Relaxed structures from a DFT study of the fcc Rh(111) / 3.6 C atoms per nm² / fcc Rh(111) junction

They can include metastable forms and reference structures, such as a clean host or a free molecule. Learned potentials proposed many of the starting structures, and made any amorphous part.

The stack (C2Rh90), relaxed in r2SCAN under constraints:
92
Lattice="8.0623 0 0 -4.0312 6.9822 0 0 0 33" pbc="T T F"
Rh 0 1.552 6.5
Rh 2.687 1.552 6.5
Rh 5.375 1.552 6.5
Rh -1.344 3.879 6.5
Rh 1.344 3.879 6.5
Rh 4.031 3.879 6.5
Rh -2.687 6.206 6.5
Rh 0 6.206 6.5
Rh 2.687 6.206 6.5
Rh 1.344 0.776 8.694
Rh 4.031 0.776 8.694
Rh 6.719 0.776 8.694
Rh 0 3.103 8.694
Rh 2.687 3.103 8.694
Rh 5.375 3.103 8.694
Rh -1.344 5.431 8.694
Rh 1.344 5.431 8.694
Rh 4.031 5.431 8.694
Rh -1.344 2.327 10.863
Rh 1.344 2.327 10.863
Rh 4.031 2.321 10.862
Rh -2.684 4.657 10.862
Rh 0 4.655 10.868
Rh 2.684 4.657 10.862
Rh -1.343 6.981 10.869
Rh 1.343 6.981 10.869
Rh 4.031 6.981 10.864
Rh 0 1.551 13.045
Rh 4.031 3.878 13.027
Rh 2.695 1.551 13.069
Rh 5.368 1.551 13.069
Rh -1.347 3.884 13.068
Rh 1.347 3.884 13.068
Rh -2.683 6.2 13.068
Rh 0 6.206 13.089
Rh 2.683 6.2 13.068
Rh 2.653 3.083 15.242
Rh 5.41 3.083 15.242
Rh 4.031 5.47 15.242
Rh 1.409 0.739 15.263
Rh 6.654 0.739 15.264
Rh 4.031 0.754 15.32
Rh 0 3.176 15.264
Rh -1.324 5.442 15.319
Rh 1.324 5.442 15.319
C 0 1.55 16.442
C 4.031 3.879 16.456
Rh 4.031 2.253 17.635
Rh -2.623 4.69 17.635
Rh 0 4.675 17.579
Rh 2.623 4.69 17.635
Rh -1.324 6.97 17.579
Rh 1.324 6.97 17.579
Rh 1.379 2.346 17.656
Rh 6.684 2.346 17.656
Rh 4.031 6.941 17.656
Rh 2.684 1.545 19.83
Rh 5.378 1.545 19.83
Rh -1.337 3.878 19.83
Rh 1.337 3.878 19.83
Rh -2.683 6.211 19.831
Rh 0 6.205 19.81
Rh 2.683 6.211 19.831
Rh 0 1.551 19.871
Rh 4.031 3.878 19.853
Rh 1.348 0.772 22.036
Rh 4.031 0.774 22.03
Rh 6.715 0.772 22.036
Rh 0 3.108 22.037
Rh 2.688 3.102 22.035
Rh 5.375 3.102 22.035
Rh -1.343 5.431 22.03
Rh 1.343 5.431 22.03
Rh 4.031 5.431 22.035
Rh -1.344 2.326 24.204
Rh 1.344 2.326 24.204
Rh 4.031 2.326 24.204
Rh -2.687 4.653 24.204
Rh 0 4.653 24.204
Rh 2.688 4.653 24.204
Rh -4.031 6.981 24.204
Rh -1.344 6.981 24.204
Rh 1.344 6.981 24.204
Rh 0 1.55 26.399
Rh 2.688 1.55 26.399
Rh 5.375 1.55 26.399
Rh -1.344 3.878 26.399
Rh 1.344 3.878 26.399
Rh 4.031 3.878 26.399
Rh -2.687 6.205 26.399
Rh 0 6.205 26.399
Rh 2.688 6.205 26.399

The stack (C2Rh90), relaxed in r2SCAN under constraints:
92
Lattice="8.0623 0 0 -4.0312 6.9822 0 0 0 33" pbc="T T F"
Rh 0 1.552 6.5
Rh 2.687 1.552 6.5
Rh 5.375 1.552 6.5
Rh -1.344 3.879 6.5
Rh 1.344 3.879 6.5
Rh 4.031 3.879 6.5
Rh -2.687 6.206 6.5
Rh 0 6.206 6.5
Rh 2.687 6.206 6.5
Rh 1.344 0.776 8.694
Rh 4.031 0.776 8.694
Rh 6.719 0.776 8.694
Rh 0 3.103 8.694
Rh 2.687 3.103 8.694
Rh 5.375 3.103 8.694
Rh -1.344 5.431 8.694
Rh 1.344 5.431 8.694
Rh 4.031 5.431 8.694
Rh 1.341 2.329 10.863
Rh 4.034 2.328 10.86
Rh 6.719 2.325 10.868
Rh 0.001 4.655 10.868
Rh 2.687 4.656 10.867
Rh 5.374 4.655 10.866
Rh -1.343 6.978 10.861
Rh 1.347 6.98 10.866
Rh 4.029 6.981 10.868
Rh 2.687 1.552 13.035
Rh -0.002 1.559 13.073
Rh 5.378 1.556 13.072
Rh -1.341 3.878 13.07
Rh 1.335 3.878 13.073
Rh 4.038 3.874 13.063
Rh -2.68 6.204 13.064
Rh -0.002 6.202 13.071
Rh 2.685 6.208 13.081
Rh 1.284 0.743 15.232
Rh 4.09 0.743 15.239
Rh 2.687 3.172 15.232
Rh 6.712 0.782 15.299
Rh -0.027 3.119 15.294
Rh 5.397 3.114 15.272
Rh -1.342 5.408 15.271
Rh 1.336 5.435 15.299
Rh 4.04 5.427 15.257
C 2.677 1.558 16.418
Rh 5.377 0 17.545
Rh -0.023 0.057 17.494
Rh 6.715 2.317 17.545
Rh -2.622 4.619 17.471
Rh 2.628 4.647 17.494
Rh 0.008 4.664 17.545
Rh 4.095 2.334 17.596
Rh 1.283 2.363 17.618
Rh -1.316 6.926 17.596
C 4.046 5.422 18.671
Rh 5.387 1.547 19.789
Rh 0.002 1.573 19.815
Rh 2.683 1.555 19.832
Rh -1.312 3.862 19.794
Rh 1.326 3.866 19.815
Rh 0.011 6.199 19.789
Rh 4.037 3.809 19.854
Rh -2.623 6.238 19.856
Rh 2.633 6.238 19.85
Rh 1.342 0.777 22.034
Rh 4.037 0.772 22.02
Rh 6.725 0.778 22.028
Rh 0.002 3.103 22.03
Rh 2.686 3.107 22.033
Rh 5.387 3.103 22.027
Rh -1.337 5.421 22.027
Rh 1.346 5.424 22.027
Rh 4.036 5.429 22.059
Rh -1.339 2.325 24.198
Rh 1.348 2.325 24.198
Rh 4.036 2.325 24.198
Rh -2.683 4.652 24.198
Rh 0.005 4.652 24.198
Rh 2.692 4.652 24.198
Rh -4.027 6.98 24.198
Rh -1.339 6.98 24.198
Rh 1.348 6.98 24.198
Rh 0.005 1.549 26.392
Rh 2.692 1.549 26.392
Rh 5.379 1.549 26.392
Rh -1.339 3.876 26.392
Rh 1.348 3.876 26.392
Rh 4.036 3.876 26.392
Rh -2.683 6.204 26.392
Rh 0.005 6.204 26.392
Rh 2.692 6.204 26.392

The stack (C2Rh90), relaxed in r2SCAN under constraints:
92
Lattice="8.0623 0 0 -4.0312 6.9822 0 0 0 33" pbc="T T F"
Rh 0 1.552 6.5
Rh 2.687 1.552 6.5
Rh 5.375 1.552 6.5
Rh -1.344 3.879 6.5
Rh 1.344 3.879 6.5
Rh 4.031 3.879 6.5
Rh -2.687 6.206 6.5
Rh 0 6.206 6.5
Rh 2.687 6.206 6.5
Rh 1.344 0.776 8.694
Rh 4.031 0.776 8.694
Rh 6.719 0.776 8.694
Rh 0 3.103 8.694
Rh 2.687 3.103 8.694
Rh 5.375 3.103 8.694
Rh -1.344 5.431 8.694
Rh 1.344 5.431 8.694
Rh 4.031 5.431 8.694
Rh 2.688 0 10.861
Rh 5.374 0 10.861
Rh -1.345 2.329 10.855
Rh 1.345 2.329 10.855
Rh 4.031 2.323 10.861
Rh -2.684 4.657 10.862
Rh 0 4.656 10.861
Rh 2.684 4.657 10.862
Rh 4.031 6.98 10.855
Rh 0 1.55 13.03
Rh 2.687 1.545 13.069
Rh 5.376 1.545 13.069
Rh -1.339 3.878 13.069
Rh 1.339 3.878 13.069
Rh 4.031 3.877 13.051
Rh -2.684 6.208 13.069
Rh 0 6.204 13.096
Rh 2.684 6.208 13.069
Rh 1.379 2.346 15.254
Rh 4.031 2.255 15.278
Rh 6.684 2.346 15.254
Rh -2.623 4.691 15.278
Rh 0 4.675 15.337
Rh 2.623 4.691 15.278
Rh 4.031 6.942 15.255
Rh -1.324 6.971 15.336
Rh 1.325 6.971 15.336
C 4.031 3.88 16.447
C 0 1.551 16.458
Rh 1.409 0.739 17.64
Rh 6.653 0.739 17.64
Rh 4.031 0.755 17.584
Rh 0 3.178 17.64
Rh -1.324 5.443 17.585
Rh 1.324 5.443 17.585
Rh 2.652 3.083 17.662
Rh 5.411 3.083 17.662
Rh 4.031 5.472 17.663
Rh 2.694 1.552 19.836
Rh 5.368 1.552 19.836
Rh -1.347 3.885 19.836
Rh 1.347 3.885 19.836
Rh -2.684 6.202 19.836
Rh 0 6.207 19.816
Rh 2.684 6.202 19.836
Rh 0 1.552 19.859
Rh 4.031 3.879 19.877
Rh -1.344 2.328 22.041
Rh 1.344 2.328 22.041
Rh 4.031 2.322 22.041
Rh -2.684 4.657 22.041
Rh 0 4.656 22.035
Rh 2.684 4.657 22.041
Rh -4.031 6.981 22.041
Rh -1.343 6.981 22.035
Rh 1.343 6.981 22.035
Rh 1.344 0.777 24.21
Rh 4.031 0.777 24.21
Rh 6.719 0.777 24.21
Rh 0 3.104 24.21
Rh 2.687 3.104 24.21
Rh 5.375 3.104 24.21
Rh -1.344 5.432 24.21
Rh 1.344 5.432 24.21
Rh 4.031 5.432 24.21
Rh 0 1.553 26.404
Rh 2.687 1.553 26.404
Rh 5.375 1.553 26.404
Rh -1.344 3.88 26.404
Rh 1.344 3.88 26.404
Rh 4.031 3.88 26.404
Rh -2.687 6.207 26.404
Rh 0 6.207 26.404
Rh 2.687 6.207 26.404

The stack (C2Rh90), relaxed in r2SCAN under constraints:
92
Lattice="8.0623 0 0 -4.0312 6.9822 0 0 0 33" pbc="T T F"
Rh 0 1.552 6.5
Rh 2.687 1.552 6.5
Rh 5.375 1.552 6.5
Rh -1.344 3.879 6.5
Rh 1.344 3.879 6.5
Rh 4.031 3.879 6.5
Rh -2.687 6.206 6.5
Rh 0 6.206 6.5
Rh 2.687 6.206 6.5
Rh 1.344 0.776 8.694
Rh 4.031 0.776 8.694
Rh 6.719 0.776 8.694
Rh 0 3.103 8.694
Rh 2.687 3.103 8.694
Rh 5.375 3.103 8.694
Rh -1.344 5.431 8.694
Rh 1.344 5.431 8.694
Rh 4.031 5.431 8.694
Rh 2.69 0.001 10.868
Rh 1.348 2.328 10.863
Rh 4.03 2.325 10.869
Rh 6.716 2.325 10.858
Rh -2.688 4.657 10.863
Rh 0.003 4.658 10.863
Rh 2.687 4.654 10.865
Rh -4.029 6.979 10.863
Rh 1.341 6.981 10.869
Rh -0.003 1.552 13.031
Rh -1.345 3.875 13.03
Rh 2.693 1.559 13.08
Rh 5.377 1.552 13.068
Rh 1.352 3.882 13.068
Rh 4.031 3.883 13.07
Rh -2.697 6.2 13.068
Rh 0.01 6.206 13.08
Rh 2.692 6.203 13.07
Rh 1.404 0.742 15.25
Rh 0.037 3.123 15.236
Rh -1.343 5.498 15.25
Rh 6.657 0.722 15.258
Rh 4.03 0.774 15.345
Rh 2.706 3.123 15.311
Rh 5.298 3.076 15.258
Rh 1.371 5.435 15.31
Rh 3.998 5.411 15.287
C 0.02 1.475 16.449
C -1.398 3.933 16.448
Rh 1.387 2.333 17.639
Rh 3.979 2.285 17.586
Rh 2.655 4.634 17.552
Rh 0.028 4.686 17.639
Rh 5.281 4.666 17.647
Rh 3.997 6.893 17.647
Rh -1.345 6.98 17.609
Rh 1.283 6.956 17.586
Rh 6.648 2.285 17.661
Rh 2.654 1.525 19.827
Rh 5.333 1.526 19.828
Rh 3.992 3.849 19.816
Rh 1.308 3.856 19.829
Rh -2.711 6.19 19.829
Rh -0.038 6.187 19.827
Rh 2.644 6.185 19.816
Rh -0.033 1.534 19.866
Rh -1.375 3.856 19.866
Rh 1.31 0.752 22.034
Rh 3.997 0.754 22.031
Rh 6.682 0.75 22.033
Rh -0.032 3.084 22.039
Rh 2.655 3.083 22.028
Rh 5.336 3.08 22.033
Rh -1.38 5.412 22.034
Rh 1.312 5.41 22.027
Rh 3.994 5.408 22.029
Rh 1.309 2.305 24.202
Rh 3.997 2.305 24.202
Rh 6.684 2.305 24.202
Rh -0.035 4.633 24.202
Rh 2.653 4.633 24.202
Rh 5.34 4.633 24.202
Rh -1.378 6.96 24.202
Rh 1.309 6.96 24.202
Rh 3.997 6.96 24.202
Rh -0.035 1.529 26.396
Rh 2.653 1.529 26.396
Rh 5.34 1.529 26.396
Rh -1.378 3.857 26.396
Rh 1.309 3.857 26.396
Rh 3.997 3.857 26.396
Rh -2.722 6.184 26.396
Rh -0.035 6.184 26.396
Rh 2.653 6.184 26.396

The stack (C2Rh90), relaxed in r2SCAN under constraints:
92
Lattice="8.0623 0 0 -4.0312 6.9822 0 0 0 33" pbc="T T F"
Rh 0 1.552 6.5
Rh 2.687 1.552 6.5
Rh 5.375 1.552 6.5
Rh -1.344 3.879 6.5
Rh 1.344 3.879 6.5
Rh 4.031 3.879 6.5
Rh -2.687 6.206 6.5
Rh 0 6.206 6.5
Rh 2.687 6.206 6.5
Rh 1.344 0.776 8.694
Rh 4.031 0.776 8.694
Rh 6.719 0.776 8.694
Rh 0 3.103 8.694
Rh 2.687 3.103 8.694
Rh 5.375 3.103 8.694
Rh -1.344 5.431 8.694
Rh 1.344 5.431 8.694
Rh 4.031 5.431 8.694
Rh 2.689 0 10.87
Rh 5.374 0.001 10.867
Rh 1.344 2.323 10.861
Rh 4.034 2.325 10.866
Rh 6.716 2.326 10.867
Rh -0.003 4.656 10.864
Rh 2.69 4.656 10.86
Rh 5.375 4.652 10.869
Rh 4.031 6.981 10.867
Rh 1.343 3.88 13.035
Rh 0.008 1.55 13.063
Rh 2.685 1.547 13.071
Rh 5.372 1.554 13.08
Rh -1.346 3.887 13.074
Rh 4.034 3.883 13.072
Rh -2.685 6.205 13.071
Rh -0.008 6.205 13.075
Rh 2.694 6.201 13.063
Rh -0.058 3.07 15.233
Rh 2.746 3.07 15.24
Rh 1.344 5.497 15.232
Rh 1.347 0.755 15.271
Rh 4.023 0.781 15.301
Rh 6.728 0.771 15.255
Rh 5.367 3.109 15.3
Rh -1.371 5.446 15.299
Rh 4.052 5.439 15.271
C 1.334 3.885 16.426
Rh 2.696 0.013 17.541
Rh 4.033 2.328 17.543
Rh -1.366 2.388 17.48
Rh 5.369 4.643 17.541
Rh -3.961 6.943 17.456
Rh 1.28 6.972 17.479
Rh 1.373 2.271 17.597
Rh -0.059 4.689 17.618
Rh 2.752 4.66 17.597
C 6.735 0.766 18.626
Rh 2.695 1.545 19.813
Rh 5.331 1.576 19.849
Rh -1.343 3.9 19.825
Rh 4.04 3.874 19.814
Rh -2.66 6.191 19.799
Rh -0.018 6.194 19.826
Rh 0.052 1.577 19.856
Rh 1.342 3.879 19.855
Rh 2.691 6.149 19.856
Rh 2.693 0.002 22.04
Rh 0.005 4.652 22.048
Rh 5.376 4.65 22.04
Rh -1.339 2.328 22.063
Rh 1.36 2.328 22.071
Rh 4.028 2.33 22.07
Rh 2.695 4.64 22.07
Rh -4.022 6.977 22.06
Rh 1.345 6.978 22.063
Rh 1.349 0.774 24.218
Rh 4.036 0.774 24.218
Rh 6.723 0.774 24.218
Rh 0.005 3.101 24.218
Rh 2.692 3.101 24.218
Rh 5.38 3.101 24.218
Rh -1.339 5.428 24.218
Rh 1.349 5.428 24.218
Rh 4.036 5.428 24.218
Rh 0.005 1.549 26.412
Rh 2.692 1.549 26.412
Rh 5.38 1.549 26.412
Rh -1.339 3.877 26.412
Rh 1.349 3.877 26.412
Rh 4.036 3.877 26.412
Rh -2.683 6.204 26.412
Rh 0.005 6.204 26.412
Rh 2.692 6.204 26.412

The stack (C2Rh90), relaxed in r2SCAN under constraints:
92
Lattice="8.0623 0 0 -4.0312 6.9822 0 0 0 33" pbc="T T F"
Rh 0 1.552 6.5
Rh 2.687 1.552 6.5
Rh 5.375 1.552 6.5
Rh -1.344 3.879 6.5
Rh 1.344 3.879 6.5
Rh 4.031 3.879 6.5
Rh -2.687 6.206 6.5
Rh 0 6.206 6.5
Rh 2.687 6.206 6.5
Rh 1.344 0.776 8.694
Rh 4.031 0.776 8.694
Rh 6.719 0.776 8.694
Rh 0 3.103 8.694
Rh 2.687 3.103 8.694
Rh 5.375 3.103 8.694
Rh -1.344 5.431 8.694
Rh 1.344 5.431 8.694
Rh 4.031 5.431 8.694
Rh 0 0.002 10.868
Rh 2.689 0.002 10.86
Rh 5.374 0.002 10.86
Rh 1.345 2.326 10.857
Rh 4.031 2.328 10.855
Rh 6.717 2.326 10.857
Rh 0 4.66 10.855
Rh 2.69 4.656 10.86
Rh 5.373 4.656 10.86
Rh -1.341 3.875 13.034
Rh 1.341 3.875 13.034
Rh 0 1.55 13.069
Rh 2.691 1.551 13.071
Rh 5.371 1.551 13.071
Rh 4.031 3.869 13.068
Rh -2.686 6.212 13.086
Rh 0 6.211 13.069
Rh 2.686 6.212 13.086
Rh 0 4.695 15.246
Rh 2.696 0.023 15.328
Rh 5.366 0.023 15.328
Rh 1.36 2.247 15.27
Rh 6.703 2.247 15.27
Rh 4.031 2.287 15.302
Rh 2.747 4.686 15.263
Rh 5.316 4.686 15.263
Rh 4.031 6.977 15.364
C -1.415 3.858 16.452
C 1.416 3.858 16.452
Rh 1.335 0.71 17.591
Rh 4.031 0.739 17.555
Rh 6.728 0.71 17.591
Rh 4.031 5.428 17.616
Rh -1.359 5.47 17.645
Rh 1.359 5.47 17.645
Rh 0 3.019 17.67
Rh 2.748 3.028 17.651
Rh 5.315 3.028 17.651
Rh 0 1.503 19.834
Rh 2.683 1.503 19.821
Rh 5.379 1.503 19.821
Rh 4.031 3.849 19.834
Rh -2.692 6.163 19.833
Rh 0 6.163 19.833
Rh 2.692 6.163 19.833
Rh -1.342 3.839 19.87
Rh 1.342 3.839 19.87
Rh 1.346 2.281 22.039
Rh 4.031 2.283 22.034
Rh 6.717 2.281 22.039
Rh 0 4.617 22.044
Rh 2.69 4.613 22.038
Rh 5.373 4.613 22.038
Rh -1.342 6.943 22.032
Rh 1.342 6.943 22.032
Rh 4.031 6.941 22.035
Rh 1.344 0.735 24.207
Rh 4.031 0.735 24.207
Rh 6.719 0.735 24.207
Rh 0 3.062 24.207
Rh 2.687 3.062 24.207
Rh 5.375 3.062 24.207
Rh -1.344 5.39 24.207
Rh 1.344 5.39 24.207
Rh 4.031 5.39 24.207
Rh 0 1.511 26.402
Rh 2.687 1.511 26.402
Rh 5.375 1.511 26.402
Rh -1.344 3.838 26.402
Rh 1.344 3.838 26.402
Rh 4.031 3.838 26.402
Rh -2.687 6.166 26.402
Rh 0 6.166 26.402
Rh 2.687 6.166 26.402

The stack (C2Rh90), relaxed in r2SCAN under constraints:
92
Lattice="8.0623 0 0 -4.0312 6.9822 0 0 0 33" pbc="T T F"
Rh 0 1.552 6.5
Rh 2.687 1.552 6.5
Rh 5.375 1.552 6.5
Rh -1.344 3.879 6.5
Rh 1.344 3.879 6.5
Rh 4.031 3.879 6.5
Rh -2.687 6.206 6.5
Rh 0 6.206 6.5
Rh 2.687 6.206 6.5
Rh 1.344 0.776 8.694
Rh 4.031 0.776 8.694
Rh 6.719 0.776 8.694
Rh 0 3.103 8.694
Rh 2.687 3.103 8.694
Rh 5.375 3.103 8.694
Rh -1.344 5.431 8.694
Rh 1.344 5.431 8.694
Rh 4.031 5.431 8.694
Rh 0 0 10.846
Rh 0 4.655 10.84
Rh 2.687 0.002 10.872
Rh 5.375 0.002 10.872
Rh 1.345 2.326 10.872
Rh 4.031 2.328 10.874
Rh 6.718 2.326 10.872
Rh 2.689 4.655 10.872
Rh 5.373 4.655 10.872
Rh -1.335 3.884 13.039
Rh 1.335 3.884 13.039
Rh 0 6.197 13.04
Rh 0 1.542 13.06
Rh 2.677 1.546 13.072
Rh 5.386 1.546 13.072
Rh 4.031 3.893 13.072
Rh -2.697 6.212 13.06
Rh 2.697 6.212 13.06
Rh 4.031 0.75 15.274
Rh 1.322 0.763 15.322
Rh 6.741 0.763 15.322
Rh 0 3.045 15.278
Rh 2.665 3.115 15.273
Rh 5.398 3.115 15.273
Rh -1.396 5.459 15.279
Rh 1.396 5.459 15.278
Rh 4.031 5.455 15.323
C 4.031 2.329 16.528
C 0 4.658 16.497
Rh 0 1.534 17.606
Rh -2.707 6.222 17.606
Rh 2.707 6.222 17.606
Rh 2.618 1.515 17.678
Rh 5.445 1.515 17.678
Rh -1.38 3.862 17.694
Rh 1.38 3.862 17.694
Rh 4.031 3.962 17.677
Rh 0 6.251 17.694
Rh 0 0.004 19.839
Rh -1.335 2.331 19.862
Rh 1.335 2.331 19.862
Rh 4.031 2.331 19.884
Rh -2.683 4.666 19.862
Rh 0 4.658 19.906
Rh 2.683 4.666 19.862
Rh -1.349 6.978 19.863
Rh 1.349 6.978 19.863
Rh 1.343 0.778 22.062
Rh 4.031 0.777 22.067
Rh 6.719 0.778 22.062
Rh 0 3.099 22.07
Rh 2.688 3.106 22.068
Rh 5.375 3.106 22.068
Rh -1.348 5.436 22.07
Rh 1.348 5.436 22.07
Rh 4.031 5.434 22.062
Rh 0 1.555 24.237
Rh 2.688 1.555 24.237
Rh 5.375 1.555 24.237
Rh -1.344 3.883 24.237
Rh 1.344 3.883 24.237
Rh 4.031 3.883 24.237
Rh -2.687 6.21 24.237
Rh 0 6.21 24.237
Rh 2.688 6.21 24.237
Rh 0 0.004 26.431
Rh 2.688 0.004 26.431
Rh 5.375 0.004 26.431
Rh -1.344 2.331 26.431
Rh 1.344 2.331 26.431
Rh 4.031 2.331 26.431
Rh -2.687 4.659 26.431
Rh 0 4.659 26.431
Rh 2.688 4.659 26.431

The stack (C2Rh90), relaxed in r2SCAN under constraints:
92
Lattice="8.0623 0 0 -4.0312 6.9822 0 0 0 33" pbc="T T F"
Rh 0 1.552 6.5
Rh 2.687 1.552 6.5
Rh 5.375 1.552 6.5
Rh -1.344 3.879 6.5
Rh 1.344 3.879 6.5
Rh 4.031 3.879 6.5
Rh -2.687 6.206 6.5
Rh 0 6.206 6.5
Rh 2.687 6.206 6.5
Rh 1.344 0.776 8.694
Rh 4.031 0.776 8.694
Rh 6.719 0.776 8.694
Rh 0 3.103 8.694
Rh 2.687 3.103 8.694
Rh 5.375 3.103 8.694
Rh -1.344 5.431 8.694
Rh 1.344 5.431 8.694
Rh 4.031 5.431 8.694
Rh 2.687 0 10.866
Rh 1.346 2.324 10.868
Rh 4.029 2.324 10.868
Rh 6.719 2.323 10.863
Rh 2.687 4.649 10.867
Rh 0.003 4.654 10.863
Rh 5.372 4.654 10.863
Rh -4.03 6.981 10.866
Rh 1.343 6.981 10.866
Rh -1.344 3.882 13.036
Rh 2.687 1.548 13.089
Rh -0.001 1.552 13.068
Rh 5.376 1.552 13.068
Rh 1.344 3.881 13.076
Rh 4.031 3.881 13.076
Rh -2.697 6.207 13.065
Rh 0.01 6.207 13.065
Rh 2.687 6.202 13.06
Rh 6.719 0.746 15.236
Rh 0.059 3.074 15.243
Rh 5.316 3.074 15.243
Rh -1.344 5.542 15.224
Rh 1.333 0.789 15.305
Rh 4.042 0.789 15.305
Rh 2.688 3.104 15.306
Rh 1.376 5.438 15.275
Rh 3.999 5.438 15.275
C -1.344 3.976 16.368
Rh 1.392 2.305 17.546
Rh 3.983 2.305 17.546
Rh 6.719 2.305 17.539
Rh 2.688 4.595 17.513
Rh -3.967 6.926 17.47
Rh 1.28 6.925 17.47
Rh 2.688 0.015 17.573
Rh 0.061 4.659 17.607
Rh 5.314 4.659 17.607
C 6.719 0.624 18.695
Rh 0.051 1.531 19.848
Rh 2.687 1.495 19.812
Rh 5.324 1.531 19.848
Rh 1.336 3.818 19.812
Rh 4.039 3.818 19.812
Rh -2.659 6.143 19.826
Rh -0.029 6.143 19.826
Rh -1.344 3.855 19.866
Rh 2.687 6.057 19.864
Rh 1.351 2.265 22.067
Rh 4.024 2.265 22.067
Rh 6.719 2.266 22.066
Rh 0.006 4.593 22.051
Rh 2.687 4.571 22.08
Rh 5.369 4.593 22.051
Rh -1.344 6.925 22.05
Rh 1.339 6.916 22.068
Rh 4.036 6.916 22.068
Rh 1.344 0.712 24.223
Rh 4.031 0.712 24.223
Rh 6.719 0.712 24.223
Rh 0 3.04 24.223
Rh 2.687 3.04 24.223
Rh 5.375 3.04 24.223
Rh -1.344 5.367 24.223
Rh 1.344 5.367 24.223
Rh 4.031 5.367 24.223
Rh 0 1.488 26.417
Rh 2.687 1.488 26.417
Rh 5.375 1.488 26.417
Rh -1.344 3.815 26.417
Rh 1.344 3.815 26.417
Rh 4.031 3.815 26.417
Rh -2.687 6.143 26.417
Rh 0 6.143 26.417
Rh 2.687 6.143 26.417

The stack (C2Rh90), relaxed in r2SCAN under constraints:
92
Lattice="8.0623 0 0 -4.0312 6.9822 0 0 0 33" pbc="T T F"
Rh 0 1.552 6.5
Rh 2.687 1.552 6.5
Rh 5.375 1.552 6.5
Rh -1.344 3.879 6.5
Rh 1.344 3.879 6.5
Rh 4.031 3.879 6.5
Rh -2.687 6.206 6.5
Rh 0 6.206 6.5
Rh 2.687 6.206 6.5
Rh 1.344 0.776 8.694
Rh 4.031 0.776 8.694
Rh 6.719 0.776 8.694
Rh 0 3.103 8.694
Rh 2.687 3.103 8.694
Rh 5.375 3.103 8.694
Rh -1.344 5.431 8.694
Rh 1.344 5.431 8.694
Rh 4.031 5.431 8.694
Rh 2.685 0 10.87
Rh -1.341 2.324 10.856
Rh 1.345 2.324 10.869
Rh 4.027 2.327 10.863
Rh 0 4.657 10.863
Rh 2.688 4.653 10.865
Rh 5.372 4.658 10.863
Rh -4.028 6.98 10.87
Rh 1.341 6.978 10.863
Rh 5.378 1.552 13.03
Rh -1.342 3.875 13.029
Rh -0.001 1.552 13.067
Rh 2.681 1.562 13.083
Rh 1.345 3.885 13.071
Rh 4.02 3.884 13.068
Rh -2.701 6.207 13.083
Rh 0.011 6.2 13.07
Rh 2.683 6.202 13.07
Rh 3.973 0.741 15.242
Rh 5.341 3.122 15.221
Rh -1.343 5.498 15.243
Rh 6.786 0.719 15.25
Rh 1.348 0.773 15.344
Rh 0.082 3.072 15.251
Rh 2.673 3.126 15.316
Rh 1.378 5.41 15.295
Rh 4.004 5.431 15.315
C 5.365 1.47 16.426
C -1.28 3.927 16.426
Rh 1.404 2.284 17.609
Rh 4.005 2.322 17.639
Rh 2.721 4.632 17.599
Rh 5.363 4.673 17.638
Rh -3.967 6.946 17.609
Rh -1.336 6.974 17.612
Rh -1.259 2.275 17.659
Rh 0.091 4.652 17.665
Rh 1.388 6.9 17.665
Rh 1.371 0.758 19.836
Rh 4.059 0.75 19.857
Rh 6.753 0.742 19.884
Rh 0.045 3.086 19.884
Rh 2.708 3.095 19.863
Rh 5.401 3.086 19.874
Rh -1.309 5.416 19.856
Rh 1.39 5.401 19.908
Rh 4.047 5.413 19.862
Rh 0.034 1.529 22.054
Rh 2.719 1.53 22.051
Rh 5.405 1.531 22.055
Rh -1.313 3.859 22.055
Rh 1.375 3.854 22.085
Rh 4.063 3.858 22.053
Rh -2.655 6.186 22.051
Rh 0.03 6.186 22.056
Rh 2.722 6.187 22.085
Rh -1.311 2.306 24.232
Rh 1.376 2.306 24.232
Rh 4.063 2.306 24.232
Rh -2.655 4.633 24.232
Rh 0.032 4.633 24.232
Rh 2.72 4.633 24.232
Rh -3.999 6.96 24.232
Rh -1.311 6.96 24.232
Rh 1.376 6.96 24.232
Rh 1.376 0.754 26.426
Rh 4.063 0.754 26.426
Rh 6.751 0.754 26.426
Rh 0.032 3.081 26.426
Rh 2.72 3.081 26.426
Rh 5.407 3.081 26.426
Rh -1.311 5.409 26.426
Rh 1.376 5.409 26.426
Rh 4.063 5.409 26.426
